Relaxed structures from a DFT study of one Mn atom on free-standing graphene with a divacancy rebuilt as three pentagons and three heptagons

They can include metastable forms and reference structures, such as a clean host or a free molecule. Learned potentials proposed many of the starting structures, and made any amorphous part.

A slab (C70Mn, net moment 1 μB), relaxed in r2SCAN+rVV10:
71
Lattice="14.7285 0 0 -7.3642 12.7552 0 0 0 14" pbc="T T F"
C 0 0.003 5.894
C 1.489 0.003 6.006
C 3.747 0.698 6.016
C 6.207 0.707 6.014
C 8.699 0.71 6.008
C 11.243 0.72 6.004
C 2.429 1.211 6.01
C -0.744 1.292 6.004
C 4.961 1.407 6.017
C 7.441 1.413 6.011
C 9.947 1.418 6.006
C 12.462 1.5 6.005
C -0.167 2.71 6.009
C 2.365 2.66 6.011
C 4.904 2.807 6.018
C 7.386 2.832 6.014
C 9.844 2.845 6.008
C 12.249 2.897 6.011
C 1.119 3.379 6.01
C 3.615 3.432 6.018
C 6.135 3.527 6.019
C -1.271 3.595 6.013
C 8.603 3.553 6.012
C 11.028 3.595 6.011
C 1.162 4.848 6.017
C 3.627 4.866 6.025
C 6.122 4.942 6.026
C -1.264 5.001 6.014
C 8.581 4.982 6.015
C 11.011 5.024 6.011
C 2.399 5.576 6.025
C 4.864 5.605 6.031
C -2.494 5.73 6.012
C -0.023 5.652 6.016
C 7.348 5.677 6.024
C 9.782 5.74 6.012
C 2.419 7.016 6.03
C 4.871 7.026 6.039
C -0.015 7.078 6.017
C 7.341 7.105 6.027
C -2.499 7.152 6.01
C 9.763 7.18 6.011
C 3.647 7.732 6.039
C -1.242 7.814 6.012
C 1.217 7.774 6.024
C 6.1 7.755 6.039
C -3.737 7.89 6.008
C 8.526 7.908 6.017
C -1.227 9.228 6.012
C 1.24 9.203 6.022
C 3.664 9.161 6.038
C 6.094 9.162 6.038
C -3.748 9.324 6.007
C 8.483 9.377 6.014
C -2.46 9.949 6.009
C 0.022 9.923 6.015
C 2.48 9.911 6.026
C 4.885 9.86 6.037
C 7.197 10.045 6.023
C -5 10.098 6.006
C -2.403 11.35 6.013
C 0.078 11.343 6.012
C 2.584 11.339 6.016
C 5.098 11.257 6.022
C -4.934 11.543 6.007
C 6.62 11.468 6.019
C -1.157 12.049 6.013
C 1.335 12.046 6.011
C 3.877 12.036 6.012
C -3.617 12.058 6.013
Mn 7.34 12.722 8.106

A slab (C70Mn, net moment 4 μB), relaxed in r2SCAN+rVV10:
71
Lattice="14.7285 0 0 -7.3642 12.7552 0 0 0 14" pbc="T T F"
C 0.016 0.029 5.972
C 1.488 0.013 5.976
C 3.748 0.694 5.981
C 6.207 0.703 5.983
C 8.699 0.708 5.979
C 11.245 0.719 5.975
C 2.423 1.205 5.977
C -0.734 1.296 5.976
C 4.958 1.402 5.981
C 7.44 1.41 5.981
C 9.946 1.416 5.979
C 12.471 1.498 5.979
C -0.17 2.702 5.977
C 2.359 2.654 5.974
C 4.902 2.804 5.976
C 7.385 2.828 5.979
C 9.844 2.843 5.981
C 12.249 2.895 5.983
C 1.116 3.371 5.974
C 3.613 3.429 5.972
C 6.132 3.522 5.975
C -1.275 3.594 5.982
C 8.601 3.55 5.979
C 11.028 3.593 5.983
C 1.161 4.845 5.972
C 3.624 4.859 5.966
C 6.12 4.938 5.968
C -1.267 4.996 5.981
C 8.58 4.979 5.976
C 11.01 5.021 5.983
C -0.025 5.649 5.976
C 2.394 5.569 5.966
C 4.862 5.599 5.962
C -2.497 5.729 5.983
C 7.346 5.673 5.969
C 9.78 5.737 5.979
C 2.415 7.011 5.962
C 4.868 7.019 5.957
C -2.501 7.15 5.981
C -0.018 7.073 5.975
C 7.338 7.098 5.964
C 9.763 7.178 5.976
C 3.642 7.727 5.957
C 6.096 7.74 5.957
C -1.246 7.811 5.979
C 1.214 7.771 5.968
C -3.739 7.889 5.979
C 8.526 7.909 5.97
C -1.228 9.226 5.979
C 1.237 9.2 5.968
C 3.653 9.151 5.957
C 6.09 9.154 5.952
C -3.749 9.323 5.979
C 8.493 9.372 5.969
C -2.462 9.948 5.981
C 0.019 9.921 5.976
C 2.476 9.905 5.963
C 4.88 9.852 5.952
C -5.002 10.099 5.975
C 7.197 10.052 5.957
C -2.405 11.348 5.983
C 0.076 11.34 5.979
C 2.584 11.34 5.97
C 5.105 11.26 5.957
C 6.62 11.469 5.979
C -4.941 11.55 5.979
C -1.159 12.047 5.983
C 1.332 12.045 5.976
C 3.867 12.042 5.969
C -3.62 12.057 5.983
Mn 6.088 10.548 8.048

A slab (C70Mn, net moment 3 μB), relaxed in r2SCAN+rVV10:
71
Lattice="14.7285 0 0 -7.3642 12.7552 0 0 0 14" pbc="T T F"
C 1.499 0.002 6.092
C 3.749 0.697 6.105
C 6.205 0.706 6.108
C 8.693 0.71 6.101
C 11.227 0.719 6.083
C 2.429 1.207 6.104
C -0.725 1.297 6.14
C 4.959 1.405 6.11
C 7.437 1.413 6.108
C 9.937 1.42 6.104
C 12.46 1.5 6.121
C -0.169 2.712 6.145
C 2.361 2.655 6.118
C 4.902 2.807 6.115
C 7.382 2.833 6.115
C 9.839 2.847 6.122
C 12.247 2.903 6.146
C 1.118 3.377 6.134
C 3.613 3.431 6.119
C 6.133 3.527 6.118
C -1.275 3.596 6.145
C 8.599 3.554 6.122
C 11.025 3.597 6.139
C 1.16 4.846 6.131
C 3.624 4.864 6.125
C 6.119 4.942 6.125
C -1.268 5.002 6.141
C 8.578 4.983 6.129
C 11.008 5.025 6.139
C 2.396 5.574 6.126
C 4.862 5.603 6.127
C -2.496 5.731 6.139
C -0.026 5.651 6.134
C 7.345 5.677 6.129
C 9.779 5.741 6.133
C 2.416 7.015 6.125
C 4.868 7.024 6.132
C -0.018 7.078 6.127
C 7.338 7.105 6.133
C -2.502 7.152 6.131
C 9.76 7.181 6.131
C 3.645 7.731 6.13
C -1.245 7.813 6.125
C 1.214 7.773 6.122
C 6.096 7.753 6.136
C -3.74 7.891 6.128
C 8.524 7.909 6.132
C -1.23 9.228 6.117
C 1.237 9.202 6.116
C 3.662 9.159 6.132
C 6.09 9.16 6.139
C -3.75 9.324 6.12
C 8.482 9.378 6.132
C -2.462 9.949 6.115
C 0.019 9.922 6.111
C 2.476 9.909 6.117
C 4.884 9.854 6.143
C 7.196 10.043 6.138
C -5.003 10.101 6.117
C -2.403 11.349 6.109
C 0.074 11.342 6.106
C 2.574 11.336 6.102
C 5.099 11.257 6.121
C -4.933 11.546 6.103
C 6.639 11.46 6.131
C -1.159 12.049 6.107
C 1.329 12.046 6.1
C 3.863 12.037 6.083
C -3.615 12.057 6.105
C -7.326 12.754 6.07
Mn 13.137 0.009 7.93

A slab (C70Mn, net moment 3 μB), relaxed in r2SCAN+rVV10:
71
Lattice="14.7285 0 0 -7.3642 12.7552 0 0 0 14" pbc="T T F"
C 12.193 2.973 6.11
C -1.308 3.682 6.11
C 10.975 3.611 6.168
C 11.007 5.014 6.224
C -1.252 5.055 6.168
C -2.484 5.729 6.223
C 12.384 1.61 6.312
C -0.224 2.835 6.313
C 9.802 2.84 6.332
C 0.002 5.686 6.333
C 9.902 1.425 6.444
C -0.885 1.531 6.437
C 8.56 3.517 6.446
C 1.177 4.892 6.445
C 9.791 5.67 6.422
C -2.444 7.11 6.422
C 0.036 7.1 6.446
C 11.204 0.767 6.477
C 1.095 3.435 6.478
C 8.564 4.932 6.49
C -1.191 7.804 6.489
C 8.658 0.704 6.575
C 7.385 1.382 6.617
C 7.339 2.796 6.568
C 6.091 3.48 6.639
C 3.633 4.883 6.649
C 2.423 5.608 6.576
C 7.338 5.612 6.646
C 2.473 7.049 6.618
C 9.828 7.056 6.619
C -3.663 7.771 6.619
C 1.271 7.797 6.568
C -1.167 9.206 6.645
C 1.304 9.219 6.638
C 1.317 12.049 6.647
C 6.149 0.669 6.738
C 2.334 2.713 6.675
C 4.849 2.761 6.706
C 3.591 3.445 6.679
C 6.104 4.898 6.663
C 4.876 5.604 6.701
C 3.709 7.764 6.739
C 0.069 9.917 6.661
C 2.547 9.935 6.705
C 0.071 11.334 6.7
C 2.584 11.367 6.677
C 3.845 12.089 6.673
C 4.874 1.346 6.786
C 4.915 7.031 6.774
C 7.365 7.022 6.798
C 8.607 7.716 6.837
C -3.624 9.158 6.837
C 3.76 9.206 6.786
C -2.402 9.887 6.796
C -1.184 12.014 6.772
C -0.233 0.403 6.857
C 3.642 0.627 6.933
C 2.351 1.276 6.879
C 6.156 7.738 6.885
C 4.999 9.914 6.934
C -2.418 11.292 6.882
C 5.083 11.356 6.878
C -3.68 11.955 7.05
C 1.2 0.441 7.113
C 8.643 9.09 7.089
C 6.212 9.162 7.052
C -4.832 9.814 7.088
C 6.381 11.936 7.111
C 7.456 9.794 7.267
C -4.849 11.195 7.263
Mn 8.036 11.588 7.89

A slab (C70Mn, net moment 3 μB), relaxed in r2SCAN+rVV10:
71
Lattice="14.7285 0 0 -7.3642 12.7552 0 0 0 14" pbc="T T F"
C 1.483 0.023 6.139
C 14.705 0.035 6.065
C 6.209 0.706 6.149
C 8.701 0.709 6.13
C 11.246 0.72 6.109
C 2.43 1.211 6.15
C -0.751 1.301 6.08
C 7.442 1.412 6.138
C 9.947 1.417 6.112
C 12.463 1.503 6.086
C -0.172 2.709 6.086
C 2.363 2.66 6.136
C 4.904 2.805 6.147
C 7.386 2.831 6.13
C 9.844 2.844 6.1
C 12.247 2.9 6.076
C 1.116 3.375 6.108
C 3.614 3.43 6.14
C 6.135 3.526 6.136
C -1.273 3.597 6.074
C 8.603 3.551 6.109
C 11.028 3.595 6.081
C 1.162 4.846 6.107
C 3.627 4.864 6.133
C 6.121 4.94 6.13
C -1.265 5 6.078
C 8.58 4.98 6.101
C 11.011 5.023 6.077
C 2.398 5.573 6.123
C 4.864 5.602 6.135
C -2.494 5.729 6.075
C -0.023 5.65 6.093
C 7.348 5.674 6.115
C 9.782 5.737 6.084
C 2.419 7.014 6.127
C 4.87 7.024 6.139
C -2.497 7.15 6.08
C -0.015 7.077 6.1
C 7.34 7.101 6.115
C 9.765 7.176 6.081
C 3.646 7.73 6.14
C -1.241 7.812 6.094
C 1.218 7.773 6.118
C 6.099 7.753 6.138
C -3.734 7.885 6.079
C 8.527 7.9 6.093
C -1.225 9.227 6.11
C 1.241 9.202 6.127
C 3.663 9.159 6.143
C 6.089 9.159 6.148
C -3.741 9.318 6.09
C 8.49 9.367 6.077
C -2.457 9.947 6.113
C 0.023 9.922 6.125
C 2.481 9.91 6.137
C 4.884 9.857 6.147
C 7.196 10.046 6.122
C -4.994 10.085 6.075
C -2.4 11.348 6.14
C 0.079 11.342 6.135
C 2.585 11.339 6.135
C 5.097 11.255 6.141
C -4.933 11.543 6.121
C 6.602 11.482 6.13
C -1.156 12.048 6.144
C 1.336 12.045 6.134
C 3.877 12.037 6.132
C 3.748 0.696 6.155
C 4.963 1.406 6.154
C -3.613 12.06 6.151
Mn -6.57 11.389 7.935

A slab (C70Mn, net moment 3 μB), relaxed in r2SCAN+rVV10:
71
Lattice="14.7285 0 0 -7.3642 12.7552 0 0 0 14" pbc="T T F"
C 7.341 12.723 6.046
C 3.747 0.695 6.121
C 6.205 0.707 6.117
C 8.697 0.71 6.111
C 11.24 0.719 6.112
C 2.423 1.209 6.093
C 13.967 1.279 6.109
C 4.958 1.406 6.114
C 7.439 1.413 6.111
C 9.944 1.417 6.113
C 12.457 1.501 6.12
C -0.172 2.707 6.093
C 2.366 2.67 6.062
C 4.903 2.808 6.094
C 7.384 2.832 6.105
C 9.841 2.845 6.116
C 12.245 2.899 6.122
C 1.121 3.388 6.062
C 3.617 3.436 6.077
C 6.133 3.528 6.094
C -1.279 3.596 6.119
C 8.6 3.553 6.108
C 11.023 3.597 6.121
C 1.16 4.855 6.077
C 3.626 4.869 6.071
C 6.119 4.943 6.084
C -1.269 5.002 6.113
C 8.577 4.982 6.103
C 11.007 5.025 6.118
C 2.396 5.579 6.071
C 4.862 5.606 6.074
C -2.498 5.731 6.116
C -0.028 5.654 6.095
C 7.345 5.677 6.09
C 9.778 5.742 6.109
C 2.416 7.018 6.075
C 4.867 7.026 6.071
C -0.019 7.08 6.096
C 7.338 7.105 6.085
C -2.504 7.153 6.112
C 9.758 7.182 6.106
C 3.643 7.732 6.072
C -1.247 7.815 6.107
C 1.213 7.775 6.086
C 6.095 7.755 6.074
C -3.741 7.891 6.111
C 8.521 7.909 6.094
C -1.231 9.229 6.111
C 1.237 9.204 6.093
C 3.661 9.161 6.075
C 6.088 9.159 6.07
C -3.752 9.325 6.115
C 8.476 9.381 6.093
C -2.464 9.95 6.119
C 0.018 9.924 6.106
C 2.476 9.911 6.087
C 4.88 9.856 6.07
C 7.189 10.046 6.076
C -5.005 10.098 6.113
C -2.404 11.35 6.124
C 0.076 11.343 6.112
C 2.581 11.339 6.095
C 5.097 11.253 6.076
C -4.936 11.543 6.122
C 6.61 11.458 6.068
C -1.16 12.049 6.12
C 1.333 12.046 6.107
C 3.878 12.035 6.093
C -3.619 12.058 6.125
C -5.884 12.74 6.109
Mn 0.77 1.345 7.954

A slab (C70Mn, net moment 3 μB), relaxed in r2SCAN+rVV10:
71
Lattice="14.7285 0 0 -7.3642 12.7552 0 0 0 14" pbc="T T F"
Mn -6.566 11.38 6.07
C 3.747 0.699 7.85
C 3.645 7.733 7.847
C 3.662 9.161 7.843
C 6.087 9.161 7.845
C 4.883 9.859 7.844
C 1.481 0.026 7.859
C 14.704 0.038 7.93
C 6.207 0.709 7.858
C 8.699 0.712 7.872
C 11.244 0.723 7.886
C 2.428 1.214 7.851
C -0.752 1.304 7.911
C 4.961 1.408 7.853
C 7.441 1.414 7.868
C 9.946 1.42 7.886
C 12.461 1.506 7.905
C -0.173 2.712 7.899
C 2.361 2.663 7.859
C 4.902 2.808 7.858
C 7.384 2.833 7.876
C 9.842 2.847 7.898
C 12.245 2.903 7.911
C 1.115 3.377 7.878
C 3.613 3.433 7.858
C 6.134 3.528 7.869
C -1.275 3.6 7.907
C 8.602 3.554 7.892
C 11.026 3.598 7.909
C 1.16 4.849 7.875
C 3.625 4.867 7.86
C 6.12 4.943 7.872
C -1.267 5.003 7.901
C 8.579 4.982 7.899
C 11.01 5.026 7.912
C 2.396 5.576 7.861
C 4.862 5.605 7.861
C -2.495 5.732 7.907
C -0.024 5.653 7.885
C 7.346 5.677 7.886
C 9.781 5.74 7.91
C 2.417 7.017 7.855
C 4.868 7.027 7.853
C -0.016 7.08 7.878
C 7.339 7.103 7.884
C -2.499 7.152 7.904
C 9.763 7.178 7.914
C -1.242 7.815 7.888
C 1.216 7.776 7.862
C 6.097 7.756 7.857
C -3.736 7.888 7.912
C 8.526 7.902 7.905
C -1.226 9.229 7.879
C 1.24 9.205 7.858
C -3.743 9.321 7.905
C 8.488 9.369 7.921
C -2.458 9.95 7.882
C 0.022 9.925 7.865
C 2.479 9.913 7.85
C 7.195 10.049 7.875
C -4.995 10.088 7.924
C 0.078 11.345 7.862
C 2.583 11.341 7.858
C 5.095 11.258 7.852
C -2.402 11.351 7.861
C -4.935 11.546 7.879
C 6.6 11.486 7.865
C 1.334 12.048 7.864
C 3.876 12.04 7.862
C -3.614 12.063 7.852
C -1.157 12.051 7.859
